Relaxed point defects in AlBO3 (C2/c)

Each is one defect in a periodic cell, named by the atoms that it adds and removes. Nearby atoms may have rearranged, and its site needn't be the most stable one. Unless it was free, the lattice is the bulk crystal's, which may come from another functional.

One interstitial H atom (Al8B8HO24, net moment 1 μB), relaxed in r2SCAN with the lattice free:
41
Lattice="-3.2553 -3.9517 -4.4993 6.5268 -0.0229 9.0072 -1.9718 -0.0056 9.1503" pbc="T T T"
O -1.117 -3.452 -0.451
O -3.324 -3.259 0.617
B -1.853 -3.294 0.962
Al -0.21 -0.827 1.111
O -1.341 -2.164 1.677
O 0.428 -0.699 2.844
B 1.886 -0.64 3.138
O 0.538 -3.348 3.216
H 1.261 -2.723 3.547
Al -0.892 -2.289 3.471
O 2.363 -1.833 3.862
O -2.157 -3.468 4.159
O -4.339 -3.217 5.228
O -0.122 -2.138 5.196
B -2.872 -3.284 5.535
Al 3.109 -1.56 5.633
Al -1.229 -0.783 5.679
B 0.385 -3.294 5.905
O 1.895 -3.235 6.15
O -2.405 -2.122 6.241
O 1.641 -0.511 6.359
O -0.317 -3.459 7.227
O 3.672 -1.765 7.387
O -0.59 -0.711 7.422
B 0.892 -0.695 7.741
Al 2.556 -3.158 7.874
Al -1.739 -2.308 7.938
B 4.096 -0.697 8.256
O 1.383 -1.837 8.447
O 5.623 -0.723 8.403
O -1.02 -2.126 9.584
O 3.419 -0.615 9.622
B -0.552 -3.356 10.171
Al 2.001 -1.693 10.181
O 0.913 -3.269 10.674
O 0.637 -0.511 10.924
O 2.707 -1.888 11.856
Al 1.577 -3.199 12.465
B 3.178 -0.72 12.54
O 4.677 -0.75 12.896
O 2.499 -0.576 13.821
